Relaxed surfaces of Hg3CdSe4 (Pmn21)

Miller indices refer to the conventional cell with roughly a = 8.8 Å, b = 7.6 Å, c = 7.2 Å. A slab's termination, or an adsorbate's site, needn't be the most stable one. Unless it was free, the lattice is the bulk crystal's, which may come from another functional.

A (110) slab (4 Cd, 12 Hg and 16 Se atoms), relaxed in r2SCAN+rVV10:
32
Lattice="7.0987 0 0 0 11.4682 0 0 0 24.7714" pbc="T T F"
Se 2.695 10.876 7.079
Se 6.17 7.921 7.628
Hg 0.398 10.067 7.742
Hg 3.828 8.845 8.138
Se 2.693 3.393 8.332
Se 6.107 0.682 9.006
Cd 3.432 0.993 9.107
Hg 0.328 2.908 9.144
Se 2.614 7.325 9.977
Cd 7.053 7.279 10.047
Hg 3.431 4.729 10.435
Se 6.143 4.817 10.47
Se 2.566 0.031 11.42
Hg 6.96 11.422 11.442
Se 6.118 8.933 11.903
Hg 3.401 8.978 11.879
Hg 6.95 4.125 12.893
Se 2.569 4.17 12.869
Hg 3.411 1.681 13.329
Se 6.116 1.603 13.351
Se 2.594 8.286 14.301
Hg 6.981 8.374 14.336
Cd 3.504 5.824 14.724
Se 6.163 5.778 14.794
Hg 3.877 10.195 15.627
Cd 6.981 0.642 15.665
Se 2.558 0.953 15.765
Se 6.242 9.71 16.44
Hg 0.279 4.258 16.634
Hg 3.947 3.036 17.03
Se 2.621 5.182 17.144
Se 6.245 2.227 17.693

A (110) slab (4 Cd, 12 Hg and 16 Se atoms), relaxed in r2SCAN+rVV10:
32
Lattice="7.0987 0 0 0 11.4682 0 0 0 24.7944" pbc="T T F"
Se 2.643 2.51 7.014
Se 6.21 11.331 7.538
Cd 0.248 2.151 7.882
Hg 3.788 0.52 8.179
Se 2.707 6.645 8.316
Hg 3.276 4.164 8.97
Se 6.076 4.068 9.125
Hg 0.325 6.309 9.178
Hg 0.04 10.651 9.887
Se 2.684 10.551 10.079
Hg 3.482 7.896 10.45
Se 6.168 8.184 10.502
Se 2.597 3.251 11.403
Hg 6.994 3.245 11.535
Cd 3.48 0.783 11.929
Se 6.154 0.752 11.901
Se 2.605 7.438 12.894
Cd 7.029 7.407 12.865
Hg 3.445 4.945 13.26
Se 6.146 4.94 13.391
Se 2.618 0.007 14.292
Hg 7.032 0.294 14.344
Se 6.233 9.108 14.716
Hg 3.589 9.007 14.907
Hg 3.874 1.882 15.616
Se 2.527 4.123 15.669
Hg 6.825 4.026 15.825
Se 6.256 1.545 16.479
Hg 0.239 7.67 16.615
Cd 3.797 6.039 16.912
Se 2.661 8.327 17.256
Se 6.193 5.681 17.781

A (010) slab (4 Cd, 12 Hg and 16 Se atoms), relaxed in r2SCAN+rVV10:
32
Lattice="7.0987 0 0 0 8.6707 0 0 0 26.8908" pbc="T T F"
Se 6.298 2.232 6.937
Se 6.298 6.439 6.937
Hg 3.945 2.117 7.875
Hg 3.945 6.554 7.875
Hg 6.881 0 8.169
Cd 6.994 4.335 8.381
Se 2.597 4.335 8.465
Se 2.564 0 8.553
Se 6.153 0 10.807
Se 6.145 4.335 10.889
Hg 3.449 4.335 11.008
Cd 3.507 0 11.059
Hg 7.068 2.138 12.068
Hg 7.068 6.532 12.068
Se 2.625 2.162 12.281
Se 2.625 6.509 12.281
Se 6.174 2.173 14.61
Se 6.174 6.497 14.61
Hg 3.519 2.197 14.823
Hg 3.519 6.474 14.823
Cd 7.056 4.335 15.832
Hg 6.999 0 15.883
Se 2.596 0 16.002
Se 2.604 4.335 16.084
Se 6.113 4.335 18.338
Se 6.146 0 18.426
Cd 3.445 0 18.509
Hg 3.332 4.335 18.722
Hg 0.396 2.219 19.015
Hg 0.396 6.452 19.015
Se 2.749 2.104 19.953
Se 2.749 6.567 19.953

A (100) slab (4 Cd, 12 Hg and 16 Se atoms), relaxed in r2SCAN+rVV10 with the first 16 atoms held:
32
Lattice="7.0987 0 0 0 7.5058 0 0 0 29.56" pbc="T T F"
Hg 0.011 2.502 11.531
Se 2.675 2.496 11.525
Hg 3.56 5.003 11.532
Se 6.225 5.01 11.538
Hg 3.561 1.243 13.699
Se 6.225 1.237 13.699
Cd 0 6.248 13.699
Se 2.648 6.249 13.699
Hg 0.011 2.502 15.868
Se 2.675 2.496 15.873
Hg 3.56 5.003 15.866
Se 6.225 5.01 15.861
Cd 3.549 1.258 18.035
Se 6.198 1.256 18.035
Hg 0.012 6.263 18.035
Se 2.676 6.269 18.035
Se 6.258 5.189 7.041
Se 2.717 2.313 7.072
Hg 0.335 3.013 7.712
Hg 3.877 4.502 7.726
Cd 3.529 1.243 9.346
Se 6.202 1.286 9.344
Hg 7.064 6.252 9.328
Se 2.667 6.237 9.35
Se 2.667 2.495 20.193
Se 6.189 4.985 20.184
Hg 7.07 2.428 20.283
Hg 3.477 5.066 20.293
Hg 3.85 0.795 21.849
Cd 0.264 6.671 21.786
Se 6.261 1.371 22.549
Se 2.665 6.126 22.556

A (120) slab (6 Cd, 18 Hg and 24 Se atoms), relaxed in r2SCAN+rVV10:
48
Lattice="7.0987 0 0 0 18.8961 0 0 0 24.1285" pbc="T T F"
Se 6.151 16.194 7.063
Se 2.701 0.173 7.365
Se 6.212 4.772 7.887
Cd 3.802 16.802 7.9
Hg 0.354 18.223 7.859
Se 2.654 7.688 8.223
Hg 3.858 5.468 8.603
Se 6.227 12.304 8.613
Hg 0.287 6.864 8.766
Se 2.497 14.968 9.249
Hg 6.773 14.801 9.254
Hg 3.864 12.753 9.471
Se 6.167 0.927 9.664
Hg 3.462 0.997 9.771
Cd 7.023 3.41 10.011
Se 2.597 3.529 9.999
Se 6.155 8.482 10.527
Cd 3.488 8.497 10.6
Hg 6.971 11.082 10.788
Se 2.589 10.983 10.955
Hg 3.41 15.913 11.592
Se 6.126 15.905 11.556
Se 2.587 18.451 11.832
Hg 6.976 18.489 11.771
Se 6.137 4.424 12.297
Hg 3.427 4.386 12.357
Hg 6.959 6.962 12.536
Se 2.577 6.97 12.573
Se 6.138 11.891 13.174
Hg 3.422 11.793 13.341
Cd 7.037 14.378 13.529
Se 2.606 14.393 13.602
Se 6.146 0.45 14.13
Cd 3.474 0.568 14.118
Hg 7.012 2.982 14.357
Se 2.617 3.052 14.464
Hg 0.314 10.122 14.658
Se 6.046 7.907 14.88
Hg 3.223 8.074 14.874
Hg 3.836 16.011 15.362
Se 2.677 10.57 15.515
Hg 0.309 17.407 15.525
Se 6.203 15.187 15.906
Cd 0.253 6.073 16.228
Se 2.663 18.103 16.241
Hg 3.903 4.652 16.27
Se 6.25 3.805 16.764
Se 2.602 6.681 17.066

A (100) slab (8 Cd, 24 Hg and 32 Se atoms), relaxed in r2SCAN+rVV10:
64
Lattice="7.0987 0 0 0 15.0117 0 0 0 31.734" pbc="T T F"
Se 2.693 9.825 7.119
Se 6.237 12.671 7.126
Hg 0.328 10.516 7.799
Hg 3.865 11.991 7.804
Se 6.225 1.411 9.096
Se 2.713 6.101 9.075
Cd 3.434 8.613 9.352
Se 6.136 8.746 9.366
Se 2.56 13.744 9.365
Hg 6.866 13.903 9.409
Cd 3.841 0.929 9.914
Hg 0.346 6.522 9.933
Hg -0.001 2.261 11.384
Hg 3.585 5.244 11.357
Se 2.652 2.595 11.51
Se 2.605 9.947 11.502
Se 6.216 4.926 11.579
Hg 7.009 10.006 11.567
Hg 3.435 12.477 11.554
Se 6.143 12.525 11.565
Se 2.617 6.215 13.649
Hg 3.473 1.291 13.653
Se 6.17 1.259 13.665
Cd 7.053 6.232 13.715
Hg 3.515 8.718 13.681
Se 6.184 8.736 13.749
Se 2.616 13.767 13.73
Cd 7.066 13.787 13.7
Hg 7.084 2.505 15.83
Hg 3.538 4.985 15.821
Se 2.647 10.002 15.847
Se 2.645 2.483 15.878
Se 6.197 5.01 15.887
Hg 7.087 10.027 15.913
Hg 3.535 12.507 15.904
Se 6.195 12.528 15.856
Cd 3.517 1.225 18.034
Se 6.166 1.245 18.004
Se 2.635 6.276 17.985
Cd 3.504 8.78 18.019
Hg 7.064 6.294 18.053
Se 6.166 8.797 18.085
Hg 7.023 13.721 18.081
Se 2.621 13.753 18.069
Se 2.593 2.487 20.169
Hg 6.984 2.535 20.18
Hg 3.459 5.005 20.167
Se 6.154 5.064 20.232
Se 2.667 10.086 20.155
Se 6.201 12.417 20.224
Hg 3.549 12.751 20.35
Hg 0.036 9.768 20.377
Hg 3.895 8.489 21.801
Cd 0.292 14.083 21.82
Hg 3.317 1.109 22.325
Se 6.109 1.268 22.369
Se 2.587 6.265 22.368
Cd 6.983 6.399 22.382
Se 2.676 13.6 22.638
Se 6.263 8.911 22.659
Hg 0.316 3.021 23.93
Hg 3.877 4.496 23.935
Se 2.688 2.341 24.608
Se 6.242 5.187 24.615
